Relaxed structures from a DFT study of the aqueous equilibrium [In(C3H4N2)(H2O)5]³⁺ ⇌ [In(C3H4N2)(OH)(H2O)4]²⁺ + H⁺; ligand, in any protonation state: imidazole

They can include metastable forms and fragments. Learned potentials proposed many of the starting structures.

A dissolved species (3 C, 14 H, 1 In, 2 N and 5 O atoms, charge +3, singlet), relaxed in B3LYP-D4 in a continuum of water:
25
pbc="F F F"
In -0.469 0.146 -0.666
C 0.883 0.362 2.204
C 1.878 -0.198 2.96
N 2.456 -1.168 2.169
C 1.834 -1.194 0.981
N 0.87 -0.272 0.972
H 0.188 1.16 2.447
H 2.22 0.004 3.971
H 2.087 -1.866 0.165
O -1.818 0.576 -2.381
O -1.977 -1.343 0.006
O -1.524 1.786 0.393
O 0.885 1.624 -1.611
O 0.418 -1.398 -1.988
H 3.232 -1.774 2.435
H -2.654 1.014 -2.142
H -2.063 -0.202 -2.915
H -2.024 -1.488 0.968
H -2.889 -1.175 -0.289
H -1.536 2.64 -0.076
H -2.449 1.594 0.63
H 1.425 2.151 -0.995
H 0.457 2.259 -2.212
H 0.727 -1.074 -2.852
H -0.158 -2.161 -2.174

A dissolved species (3 C, 16 H, 1 In, 2 N and 6 O atoms, charge +3, singlet), relaxed in B3LYP-D4 in a continuum of water:
28
pbc="F F F"
In -0.525 -0.351 -0.382
C 2.866 1.018 1.929
C 2.18 0.068 1.221
N 0.999 0.636 0.773
C 0.97 1.899 1.198
N 2.085 2.153 1.898
H 3.823 0.987 2.444
H 2.44 -0.963 1.004
H 0.176 2.619 1.016
O 0.437 0.557 -2.327
O 0.899 -1.877 -1.323
O -2.115 -1.396 -1.478
O -1.669 1.582 -0.859
O -2.117 0.019 1.268
O -0.412 -2.142 1.086
H 2.309 3.046 2.336
H 0.677 1.495 -2.237
H -0.133 0.512 -3.114
H 0.552 -2.776 -1.454
H 1.221 -1.58 -2.191
H -1.793 -1.998 -2.173
H -2.763 -0.808 -1.906
H -1.879 1.745 -1.794
H -2.501 1.685 -0.368
H -2.937 -0.492 1.149
H -1.808 -0.195 2.165
H 0.266 -2.819 0.924
H -1.249 -2.626 1.194

A dissolved species (3 C, 14 H, 1 In, 2 N and 5 O atoms, charge +3, singlet), relaxed in B3LYP-D4 in a continuum of water:
25
pbc="F F F"
In -0.093 0.726 -0.384
C 0.831 -2.993 1.64
C 1.147 -1.733 1.209
N 0.048 -1.217 0.54
C -0.911 -2.144 0.566
N -0.463 -3.223 1.223
H 1.401 -3.732 2.195
H 2.066 -1.166 1.325
H -1.902 -2.054 0.128
O 2.008 1.279 0.077
O -2.198 0.431 -1.015
O -0.821 1.733 1.457
O -0.241 2.696 -1.402
O 0.534 -0.021 -2.378
H -1.001 -4.074 1.384
H 2.542 1.523 -0.701
H 2.111 2.007 0.715
H -2.361 0.518 -1.971
H -2.847 1.006 -0.575
H -0.657 2.692 1.496
H -0.484 1.365 2.293
H 0.357 3.38 -1.05
H -1.131 3.091 -1.41
H 1.188 -0.742 -2.371
H 0.877 0.654 -2.99

A dissolved species (3 C, 14 H, 1 In, 2 N and 5 O atoms, charge +3, singlet), relaxed in B3LYP-D4 in a continuum of water:
25
pbc="F F F"
In -0.097 -0.744 0.353
C 0.727 2.958 -1.746
C 1.04 1.68 -1.369
N 0.022 1.209 -0.555
C -0.886 2.18 -0.442
N -0.484 3.243 -1.151
H 1.247 3.676 -2.374
H 1.905 1.072 -1.616
H -1.81 2.131 0.128
O -2.067 -0.364 1.297
O -1.196 -1.63 -1.363
O -0.249 -2.772 1.239
O 1.839 -1.424 -0.495
O 0.877 -0.093 2.241
H -0.999 4.12 -1.233
H -2.77 -0.991 1.053
H -2.058 -0.327 2.269
H -0.949 -1.288 -2.24
H -1.156 -2.6 -1.427
H -0.705 -2.812 2.099
H 0.604 -3.224 1.364
H 1.781 -2.205 -1.075
H 2.533 -1.624 0.158
H 1.527 0.626 2.142
H 1.325 -0.797 2.743

A dissolved species (3 C, 18 H, 1 In, 2 N and 7 O atoms, charge +3, singlet), relaxed in B3LYP-D4 in a continuum of water:
31
pbc="F F F"
In -0.041 0.747 0.196
C 0.071 -3.53 -0.709
C -0.175 -2.464 0.116
N 0.093 -1.3 -0.585
C 0.494 -1.653 -1.804
N 0.49 -2.992 -1.906
H -0.014 -4.602 -0.552
H -0.519 -2.448 1.146
H 0.785 -0.979 -2.605
O -1.437 2.503 0.603
O -0.649 0.073 2.252
O -0.878 1.214 -1.934
O -2.44 -0.005 0.018
O 2.051 -0.197 1.184
O 1.713 1.433 -1.092
O 1.058 2.427 1.415
H 0.753 -3.517 -2.739
H -0.943 3.334 0.714
H -2.109 2.676 -0.078
H -1.482 0.462 2.568
H 0.008 0.236 2.95
H -1.819 0.964 -1.918
H -0.862 2.155 -2.178
H -2.595 -0.959 0.106
H -3.06 0.409 0.64
H 2.291 0.142 2.062
H 2.086 -1.163 1.266
H 1.643 1.188 -2.03
H 2.529 1.015 -0.766
H 0.936 2.35 2.377
H 2.019 2.483 1.281

A dissolved species with 12 outer waters (3 C, 38 H, 1 In, 2 N and 17 O atoms, charge +3, singlet), relaxed in B3LYP-D4 in a continuum of water:
61
pbc="F F F"
In -0.109 -0.444 -0.509
C 1.073 -3.892 1.899
C 1.349 -2.76 1.178
N 0.159 -2.268 0.672
C -0.811 -3.085 1.084
N -0.29 -4.073 1.826
H 1.718 -4.572 2.45
H 2.299 -2.268 0.991
H -1.869 -2.978 0.861
O 2.008 0.056 -0.209
O -2.192 -1.024 -0.984
O -0.786 0.682 1.295
O -0.44 1.432 -1.647
O 0.435 -1.424 -2.409
H -0.829 -4.844 2.266
H 2.418 0.65 -0.893
H 2.225 0.42 0.693
H -2.432 -0.779 -1.924
H -2.817 -0.51 -0.414
H -0.35 1.584 1.352
H -0.499 0.221 2.137
H 0.123 2.211 -1.385
H -1.387 1.746 -1.671
H 1.153 -2.112 -2.316
H 0.737 -0.767 -3.085
O -1.685 -6.197 3.051
H -2.367 -5.914 3.682
H -2.156 -6.771 2.426
O -3.456 0.772 0.609
H -2.603 0.84 1.094
H -4.155 0.677 1.273
O -2.903 -0.119 -3.397
H -3.023 0.782 -3.024
H -2.139 -0.045 -3.991
O 1.049 0.748 -3.897
H 0.349 1.18 -3.362
H 0.84 0.926 -4.827
O 0.315 -0.406 3.464
H 0.047 0.003 4.301
H 1.165 0.03 3.227
O 2.261 -3.35 -2.125
H 2.994 -3.311 -2.759
H 2.686 -3.318 -1.253
O 1.257 3.426 -1.063
H 1.15 4.257 -1.55
H 2.032 2.963 -1.463
O 2.364 1.021 2.261
H 3.239 1.303 2.569
H 1.833 1.847 2.122
O -0.305 4.995 3.101
H 0.148 5.842 2.959
H -1.247 5.202 2.99
O -3.02 2.114 -1.738
H -3.35 1.78 -0.871
H -3.29 3.042 -1.802
O 2.981 1.634 -2.16
H 2.47 1.335 -2.949
H 3.917 1.632 -2.413
O 0.594 2.927 1.543
H 0.854 3.255 0.652
H 0.267 3.699 2.063

A dissolved species with 12 outer waters (3 C, 42 H, 1 In, 2 N and 19 O atoms, charge +3, singlet), relaxed in B3LYP-D4 in a continuum of water:
67
pbc="F F F"
In 0.066 -0.056 -0.806
C -0.772 -4.349 -1.293
C -0.534 -3.223 -0.551
N -0.48 -2.134 -1.403
C -0.674 -2.594 -2.637
N -0.855 -3.925 -2.601
H -0.89 -5.392 -1.011
H -0.394 -3.125 0.52
H -0.687 -1.999 -3.544
O -1.542 1.566 -0.402
O -0.886 -0.68 1.15
O -1.082 0.27 -2.851
O -3.447 -1.528 0.323
O 1.931 -1.134 -0.016
O 1.613 0.459 -2.361
O 1.163 1.605 0.316
H -1.026 -4.514 -3.414
H -1.233 2.437 -0.746
H -2.383 1.329 -0.867
H -1.309 0.059 1.664
H -0.211 -1.095 1.757
H -2.049 0.286 -2.672
H -0.842 1.147 -3.226
H -3.578 -2.478 0.185
H -2.516 -1.426 0.62
H 1.808 -1.405 0.926
H 2.197 -1.941 -0.526
H 1.3 1.218 -2.915
H 2.446 0.778 -1.93
H 1.201 1.488 1.306
H 2.11 1.618 0.02
O -3.565 0.317 -1.689
H -4.464 0.6 -1.911
H -3.647 -0.413 -1.027
O 0.297 2.529 -3.526
H 0.454 3.069 -4.314
H 0.218 3.144 -2.76
O 1.528 -3.257 4.603
H 2.183 -3.946 4.405
H 0.717 -3.746 4.815
O 1.462 1.252 2.972
H 0.738 1.651 3.527
H 2.288 1.65 3.286
O 1.214 -1.445 2.571
H 1.401 -0.542 2.918
H 1.327 -2.092 3.306
O -2.225 1.362 2.292
H -2.122 1.753 1.4
H -3.144 0.993 2.319
O -4.636 0.079 2.245
H -5.374 0.571 1.854
H -4.357 -0.562 1.552
O -0.66 2.198 4.336
H -1.319 1.984 3.631
H -0.696 3.161 4.439
O 4.596 3.942 -1.652
H 4.303 4.676 -1.089
H 4.308 4.191 -2.545
O 3.592 1.545 -0.862
H 4.323 1.02 -0.502
H 3.978 2.413 -1.146
O 2.689 -3.265 -1.509
H 2.083 -4.01 -1.37
H 3.564 -3.614 -1.275
O -0.01 3.706 -1.084
H -0.058 4.615 -0.755
H 0.572 3.211 -0.467

A dissolved species (3 C, 13 H, 1 In, 2 N and 5 O atoms, charge +2, singlet), relaxed in B3LYP-D4 in a continuum of water:
24
pbc="F F F"
In -0.072 0.987 0.565
C -0.693 -2.698 -1.655
C -1.132 -1.538 -1.075
N -0.043 -0.898 -0.508
C 1.031 -1.652 -0.74
N 0.665 -2.743 -1.429
H -1.217 -3.48 -2.199
H -2.135 -1.122 -1.024
H 2.049 -1.434 -0.428
O -1.296 1.804 -1.184
O -1.987 0.282 1.572
O 1.847 1.587 -0.525
O 1.318 0.039 2.113
O -0.266 2.721 1.637
H 1.299 -3.482 -1.734
H -1.386 2.772 -1.175
H -0.976 1.574 -2.073
H -2.019 -0.655 1.829
H -2.211 0.785 2.373
H 2.586 1.8 0.071
H 1.741 2.366 -1.098
H 1.343 0.532 2.951
H 1.115 -0.881 2.354
H 0.439 3.335 1.382

A dissolved species (3 C, 15 H, 1 In, 2 N and 6 O atoms, charge +2, singlet), relaxed in B3LYP-D4 in a continuum of water:
27
pbc="F F F"
In 0.095 -0.469 0.865
C -0.21 1.243 -3.109
C -0.121 0.184 -2.246
N -0.045 0.682 -0.956
C -0.087 2.011 -1.036
N -0.186 2.375 -2.323
H -0.286 1.291 -4.192
H -0.107 -0.882 -2.452
H -0.049 2.704 -0.199
O 0.177 1.51 2.121
O 2.352 0.303 0.969
O -2.13 0.272 1.291
O 1.412 -2.038 -0.314
O -1.312 -2.145 -0.145
O 0.182 -1.52 2.618
H -1.881 -2.555 0.528
H -0.528 1.607 2.782
H 2.862 -0.113 1.684
H -2.477 -0.091 2.123
H 0.301 -2.461 2.419
H 0.886 -2.835 -0.493
H -0.234 3.337 -2.657
H -1.923 -1.812 -0.823
H 2.859 0.129 0.16
H -2.756 -0.024 0.609
H 1.011 1.64 2.602
H 2.195 -2.341 0.174

A dissolved species (3 C, 13 H, 1 In, 2 N and 5 O atoms, charge +2, singlet), relaxed in B3LYP-D4 in a continuum of water:
24
pbc="F F F"
In -0.595 -0.376 -0.564
C 1.87 2.148 2.021
C 1.659 1.427 0.875
N 0.399 0.858 0.945
C -0.142 1.227 2.104
N 0.724 2.005 2.773
H 2.716 2.738 2.361
H 2.31 1.277 0.018
H -1.128 0.95 2.47
O -2.426 0.564 -0.548
O 1.301 -1.599 -0.71
O -1.198 -1.922 -2.14
O -1.146 -1.954 0.969
O 0.303 0.814 -2.268
H 1.356 -2.147 -1.512
H 0.867 0.305 -2.876
H -3.034 0.11 -1.151
H -1.492 -1.518 -2.975
H -2.088 -2.197 0.968
H 0.553 2.419 3.689
H -0.36 1.256 -2.827
H -0.654 -2.79 0.9
H 2.138 -1.105 -0.668
H -1.935 -2.489 -1.853

A dissolved species (3 C, 13 H, 1 In, 2 N and 5 O atoms, charge +2, singlet), relaxed in B3LYP-D4 in a continuum of water:
24
pbc="F F F"
In -0.72 0.071 -0.549
C 2.129 0.774 2.688
C 0.913 0.371 2.202
N 0.929 0.506 0.824
C 2.126 0.98 0.484
N 2.869 1.15 1.589
H 2.525 0.825 3.699
H 0.041 0 2.732
H 2.466 1.2 -0.525
O -1.59 1.933 -0.64
O 0.076 -2.049 -0.619
O -2.195 -0.897 -2.006
O 0.603 0.322 -2.368
O -2.064 -0.727 1.088
H 3.826 1.502 1.603
H -2.362 1.906 -1.225
H 0.449 -2.378 0.218
H -0.569 -2.718 -0.905
H -3.121 -0.831 -1.713
H -2.174 -0.498 -2.893
H 0.266 0.965 -3.015
H 0.78 -0.494 -2.867
H -2.903 -0.244 1.182
H -2.302 -1.667 1.015

A dissolved species (3 C, 13 H, 1 In, 2 N and 5 O atoms, charge +2, singlet), relaxed in B3LYP-D4 in a continuum of water:
24
pbc="F F F"
In 0.364 -0.368 -0.427
C -2.202 1.85 2.179
C -1.606 0.674 1.78
N -0.818 0.98 0.687
C -0.974 2.316 0.478
N -1.798 2.879 1.354
H -2.894 2.012 3.005
H -1.676 -0.339 2.173
H -0.466 2.842 -0.331
O 1.601 -1.861 -1.515
O 1.405 -1.278 1.344
O -0.39 0.221 -2.447
O 2.054 1.055 -0.785
O -1.173 -1.995 -0.466
H 1.778 -1.632 -2.445
H 2.09 1.806 -0.166
H -1.808 -1.964 0.272
H 0.261 0.664 -3.02
H 1.238 -2.227 1.48
H 1.181 -0.846 2.188
H 2.942 0.656 -0.774
H -0.816 -2.9 -0.475
H -0.765 -0.505 -2.977
H 2.47 -2.04 -1.112
